Relaxed structures: P4/mmm Ba2Nb5O9(001) on Fm-3m Cu(111)

3 cells of Ba2Nb5O9(001) on 10 of Cu(111), with [100] along [1-21]; the film is strained by +4.9% and +0.9% in the plane and −1.7% along its normal. The learned potential PET-MAD placed the film on the substrate, for up to three pairs of terminations. DFT then relaxed up to 6 Å on each side of the interface, with the rest of the substrate held and the rest of the film rigid, and the same atoms of each slab alone.

The interface (6 Ba, 60 Cu, 15 Nb and 27 O atoms), relaxed in r2SCAN+rVV10:
108
Lattice="0 4.3716 0 -12.6197 0 0 0 0 35.84" pbc="T T F"
Cu -11.357 0.724 6.644
Cu -8.833 0.724 6.644
Cu -6.309 0.724 6.644
Cu -3.785 0.724 6.644
Cu -1.261 0.724 6.644
Cu -10.095 2.909 6.644
Cu -7.571 2.909 6.644
Cu -5.047 2.909 6.644
Cu -2.523 2.909 6.644
Cu 0.001 2.909 6.644
Cu -10.096 1.452 8.671
Cu -7.572 1.452 8.671
Cu -5.048 1.452 8.671
Cu -2.524 1.452 8.671
Cu 0 1.452 8.671
Cu -11.358 3.638 8.671
Cu -8.834 3.638 8.671
Cu -6.31 3.638 8.671
Cu -3.786 3.638 8.671
Cu -1.262 3.638 8.671
Cu -12.615 0.002 10.704
Cu -10.091 0.002 10.704
Cu -7.567 0.002 10.704
Cu -5.043 0.002 10.704
Cu -2.519 0.002 10.704
Cu -11.353 2.188 10.704
Cu -8.829 2.188 10.704
Cu -6.305 2.188 10.704
Cu -3.781 2.188 10.704
Cu -1.257 2.188 10.704
Cu -11.353 0.745 12.735
Cu -6.316 0.736 12.74
Cu -3.768 0.737 12.739
Cu -5.042 2.932 12.743
Cu -8.822 0.716 12.751
Cu -1.262 0.714 12.752
Cu -10.08 2.921 12.758
Cu -7.573 2.907 12.778
Cu -2.51 2.907 12.778
Cu -0.005 2.919 12.759
Cu -5.043 1.451 14.729
Cu -11.352 3.658 14.745
Cu -10.067 1.431 14.763
Cu -7.592 1.407 14.826
Cu -2.491 1.407 14.825
Cu -0.019 1.429 14.767
Cu -6.313 3.651 14.782
Cu -3.772 3.652 14.779
Cu -8.818 3.617 14.869
Cu -1.266 3.615 14.876
Cu -11.353 2.189 16.658
Cu -6.304 2.182 16.718
Cu -3.779 2.183 16.711
Cu -12.589 0 16.848
Cu -10.113 0 16.839
Cu -5.042 0.006 16.769
Cu -8.858 2.168 16.909
Cu -1.228 2.167 16.921
Cu -7.54 4.364 17.016
Cu -2.548 4.364 17.012
Nb -11.376 2.173 19.218
O -9.267 2.176 19.233
Nb -7.157 2.172 19.233
Nb -2.979 2.175 19.232
O -0.868 2.176 19.23
O -7.191 4.365 19.238
O -2.942 4.364 19.238
O -5.068 2.177 19.269
O -11.379 4.365 19.25
Nb -9.277 2.179 21.268
Nb -5.066 2.179 21.288
Nb -0.857 2.179 21.267
Nb -11.377 4.364 21.266
O -9.274 4.364 21.314
Nb -7.171 4.366 21.268
O -5.068 4.364 21.32
Nb -2.964 4.365 21.268
O -0.861 4.364 21.313
Nb -11.378 2.177 23.232
Nb -7.175 2.178 23.235
Nb -2.961 2.178 23.235
O -9.275 2.179 23.39
O -5.068 2.179 23.408
O -0.861 2.179 23.389
O -11.377 4.364 23.398
O -7.173 4.364 23.393
O -2.961 4.364 23.394
Ba -9.272 4.368 25.204
Ba -5.066 4.368 25.204
Ba -0.859 4.368 25.204
O -11.381 2.174 25.36
O -7.175 2.174 25.36
O -2.968 2.174 25.36
Nb -11.375 2.182 27.321
O -9.275 2.184 27.322
Nb -7.168 2.182 27.321
O -5.068 2.184 27.322
Nb -2.962 2.182 27.321
O -0.862 2.184 27.322
O -11.372 4.359 27.333
O -7.165 4.359 27.333
O -2.959 4.359 27.333
Ba -9.261 4.368 29.055
Ba -5.055 4.368 29.055
Ba -0.848 4.368 29.055
O -11.389 2.167 29.257
O -7.183 2.167 29.257
O -2.976 2.167 29.257

The strained slab of P4/mmm Ba2Nb5O9(001) alone (6 Ba, 15 Nb and 27 O atoms), relaxed in r2SCAN+rVV10:
48
Lattice="0 4.3716 0 -12.6197 0 0 0 0 23.04" pbc="T T F"
O -9.269 2.167 6.512
O -5.062 2.167 6.512
O -0.856 2.168 6.513
O -11.372 4.346 6.534
O -7.167 4.348 6.534
O -2.96 4.346 6.534
Nb -11.372 2.186 6.636
Nb -7.165 2.181 6.637
Nb -2.959 2.185 6.637
Nb -11.372 4.349 8.546
Nb -2.959 4.349 8.546
Nb -7.166 4.351 8.546
Nb -9.27 2.171 8.551
Nb -5.064 2.171 8.551
Nb -0.856 2.171 8.551
O -9.269 4.355 8.614
O -5.063 4.355 8.615
O -0.856 4.355 8.614
Nb -11.373 2.17 10.53
Nb -7.167 2.17 10.53
Nb -2.96 2.17 10.53
O -9.27 2.168 10.678
O -5.063 2.168 10.678
O -0.857 2.168 10.678
O -11.373 4.356 10.683
O -7.166 4.355 10.683
O -2.959 4.356 10.683
Ba -9.267 4.361 12.485
Ba -5.06 4.361 12.485
Ba -0.854 4.361 12.485
O -11.376 2.167 12.641
O -7.17 2.167 12.641
O -2.963 2.167 12.641
Nb -11.37 2.175 14.601
O -9.27 2.176 14.603
Nb -7.163 2.175 14.601
O -5.063 2.176 14.603
Nb -2.956 2.175 14.601
O -0.857 2.176 14.603
O -11.367 4.352 14.613
O -7.16 4.352 14.613
O -2.954 4.352 14.613
Ba -9.256 4.361 16.335
Ba -5.05 4.361 16.335
Ba -0.843 4.361 16.335
O -11.384 2.16 16.538
O -7.178 2.16 16.538
O -2.971 2.16 16.538

The interface (6 Ba, 60 Cu, 15 Nb and 27 O atoms), relaxed in r2SCAN+rVV10:
108
Lattice="0 4.3716 0 -12.6197 0 0 0 0 38.4" pbc="T T F"
Cu -11.357 0.724 7.509
Cu -8.833 0.724 7.509
Cu -6.309 0.724 7.509
Cu -3.785 0.724 7.509
Cu -1.261 0.724 7.509
Cu -10.095 2.909 7.509
Cu -7.571 2.909 7.509
Cu -5.047 2.909 7.509
Cu -2.523 2.909 7.509
Cu 0.001 2.909 7.509
Cu -10.096 1.452 9.537
Cu -7.572 1.452 9.537
Cu -5.048 1.452 9.537
Cu -2.524 1.452 9.537
Cu 0 1.452 9.537
Cu -11.358 3.638 9.537
Cu -8.834 3.638 9.537
Cu -6.31 3.638 9.537
Cu -3.786 3.638 9.537
Cu -1.262 3.638 9.537
Cu -12.615 0.002 11.569
Cu -10.091 0.002 11.569
Cu -7.567 0.002 11.569
Cu -5.043 0.002 11.569
Cu -2.519 0.002 11.569
Cu -11.353 2.188 11.569
Cu -8.829 2.188 11.569
Cu -6.305 2.188 11.569
Cu -3.781 2.188 11.569
Cu -1.257 2.188 11.569
Cu -11.353 0.732 13.617
Cu -8.829 0.732 13.617
Cu -6.305 0.731 13.616
Cu -3.781 0.733 13.618
Cu -1.257 0.731 13.616
Cu -12.614 2.917 13.608
Cu -10.091 2.915 13.61
Cu -7.567 2.917 13.608
Cu -5.042 2.915 13.609
Cu -2.52 2.916 13.608
Cu -11.347 3.642 15.647
Cu -8.835 3.642 15.646
Cu -6.301 3.637 15.645
Cu -3.781 3.645 15.646
Cu -1.261 3.637 15.644
Cu -12.618 1.472 15.658
Cu -10.091 1.463 15.665
Cu -7.563 1.472 15.658
Cu -5.048 1.467 15.661
Cu -2.514 1.467 15.66
Cu -12.618 4.371 17.641
Cu -7.565 4.371 17.639
Cu -11.356 2.184 17.721
Cu -8.825 2.185 17.721
Cu -3.781 2.185 17.701
Cu -10.09 4.37 17.692
Cu -5.047 4.371 17.672
Cu -2.515 4.371 17.668
Cu -6.305 2.186 17.751
Cu -1.256 2.185 17.75
Ba -12.179 4.331 20.747
Ba -7.968 4.329 20.746
Ba -3.763 4.322 20.744
O -10.165 2.605 21.007
O -5.964 2.595 21.003
O -1.743 2.599 21.003
O -10.087 0.296 22.85
O -5.879 0.292 22.846
O -1.675 0.293 22.848
Nb -10.03 2.214 22.826
Nb -5.824 2.213 22.823
Nb -1.617 2.213 22.825
O -3.832 2.31 22.847
O -12.246 2.309 22.856
O -8.04 2.31 22.855
O -10.15 2.491 24.778
O -5.942 2.486 24.776
O -1.739 2.488 24.777
Ba -12.193 0.147 24.901
Ba -7.986 0.147 24.901
Ba -3.78 0.147 24.9
O -10.121 0.223 26.739
O -5.915 0.223 26.739
O -1.708 0.223 26.739
O -12.227 2.408 26.73
O -8.02 2.408 26.73
O -3.814 2.408 26.73
Nb -10.121 2.411 26.883
Nb -5.914 2.411 26.883
Nb -1.708 2.411 26.883
O -12.225 0.223 28.79
O -8.018 0.223 28.79
O -3.811 0.223 28.79
Nb -10.118 0.212 28.878
Nb -5.912 0.212 28.878
Nb -1.705 0.212 28.878
Nb -12.225 2.41 28.869
Nb -8.019 2.41 28.869
Nb -3.812 2.41 28.869
Nb -10.116 2.421 30.775
Nb -5.909 2.421 30.775
Nb -1.703 2.421 30.775
O -10.123 0.217 30.895
O -5.916 0.217 30.895
O -1.71 0.217 30.895
O -12.227 2.407 30.912
O -8.02 2.407 30.912
O -3.814 2.407 30.912

The strained slab of P4/mmm Ba2Nb5O9(001) alone (6 Ba, 15 Nb and 27 O atoms), relaxed in r2SCAN+rVV10:
48
Lattice="0 4.3716 0 -12.6197 0 0 0 0 24" pbc="T T F"
O -10.119 2.568 7.02
O -5.912 2.57 7.021
O -1.706 2.57 7.02
Ba -12.22 0.038 7.163
Ba -8.015 0.037 7.163
Ba -3.807 0.037 7.162
O -10.118 0.261 8.917
O -5.911 0.263 8.917
O -1.705 0.262 8.917
O -12.223 2.308 8.906
Nb -10.117 2.28 8.928
O -8.015 2.308 8.906
Nb -5.911 2.279 8.928
O -3.809 2.307 8.905
Nb -1.704 2.279 8.928
O -10.119 2.455 10.867
O -5.912 2.455 10.866
O -1.706 2.455 10.867
Ba -12.221 0.191 11.072
Ba -8.015 0.191 11.072
Ba -3.808 0.191 11.072
O -10.118 0.23 12.848
O -5.911 0.23 12.848
O -1.705 0.23 12.848
O -12.223 2.415 12.838
O -8.017 2.415 12.838
O -3.81 2.415 12.838
Nb -10.118 2.419 12.991
Nb -5.911 2.419 12.991
Nb -1.704 2.419 12.991
O -12.221 0.23 14.899
O -8.014 0.23 14.899
O -3.808 0.23 14.899
Nb -10.115 0.22 14.987
Nb -5.909 0.22 14.987
Nb -1.702 0.22 14.987
Nb -12.222 2.418 14.978
Nb -8.015 2.418 14.978
Nb -3.809 2.418 14.978
Nb -10.112 2.429 16.883
Nb -5.906 2.429 16.883
Nb -1.699 2.429 16.883
O -10.12 0.224 17.004
O -5.913 0.224 17.004
O -1.706 0.224 17.004
O -12.223 2.415 17.021
O -8.017 2.415 17.021
O -3.81 2.415 17.021
